Relaxed structures: I4/mmm TaNi2(001) on Fm-3m Pt(100)

4 cells of TaNi2(001) on 5 of Pt(100), with [100] along [01-3]; the film is strained by −0.8% and −0.8% in the plane and +0.7% along its normal. The learned potential PET-MAD placed the film on the substrate, for up to three pairs of terminations. DFT then relaxed up to 6 Å on each side of the interface, with the rest of the substrate held and the rest of the film rigid, and the same atoms of each slab alone.

The strained slab of I4/mmm TaNi2(001) alone (24 Ni and 12 Ta atoms), relaxed in r2SCAN+rVV10:
36
Lattice="2.7828 5.5655 0 -5.5655 2.7828 0 0 0 24" pbc="T T F"
Ni -0.687 3.483 6.817
Ni -3.464 4.874 6.817
Ni 0.71 6.266 6.818
Ni -2.079 7.657 6.817
Ta 0.012 1.397 8.068
Ta -2.772 2.786 8.068
Ta 1.402 4.178 8.068
Ta -1.379 5.571 8.068
Ni -0.687 3.485 9.406
Ni -3.464 4.874 9.406
Ni 0.711 6.265 9.406
Ni -2.078 7.659 9.406
Ni 0.013 1.398 10.676
Ni -2.772 2.786 10.676
Ni 1.403 4.177 10.676
Ni -1.379 5.572 10.676
Ta -0.684 3.483 12.002
Ta -3.467 4.875 12.002
Ta 0.707 6.266 12.002
Ta -2.075 7.657 12.002
Ni 0.01 1.397 13.313
Ni -2.772 2.788 13.313
Ni 1.402 4.18 13.313
Ni -1.381 5.571 13.313
Ni -0.685 3.483 14.583
Ni -3.468 4.875 14.583
Ni 0.706 6.266 14.583
Ni -2.077 7.657 14.583
Ta 0.007 1.391 15.947
Ta -2.776 2.782 15.947
Ta 1.398 4.174 15.947
Ta -1.385 5.565 15.947
Ni -0.69 3.479 17.19
Ni -3.473 4.87 17.19
Ni 0.701 6.261 17.19
Ni -2.081 7.653 17.19
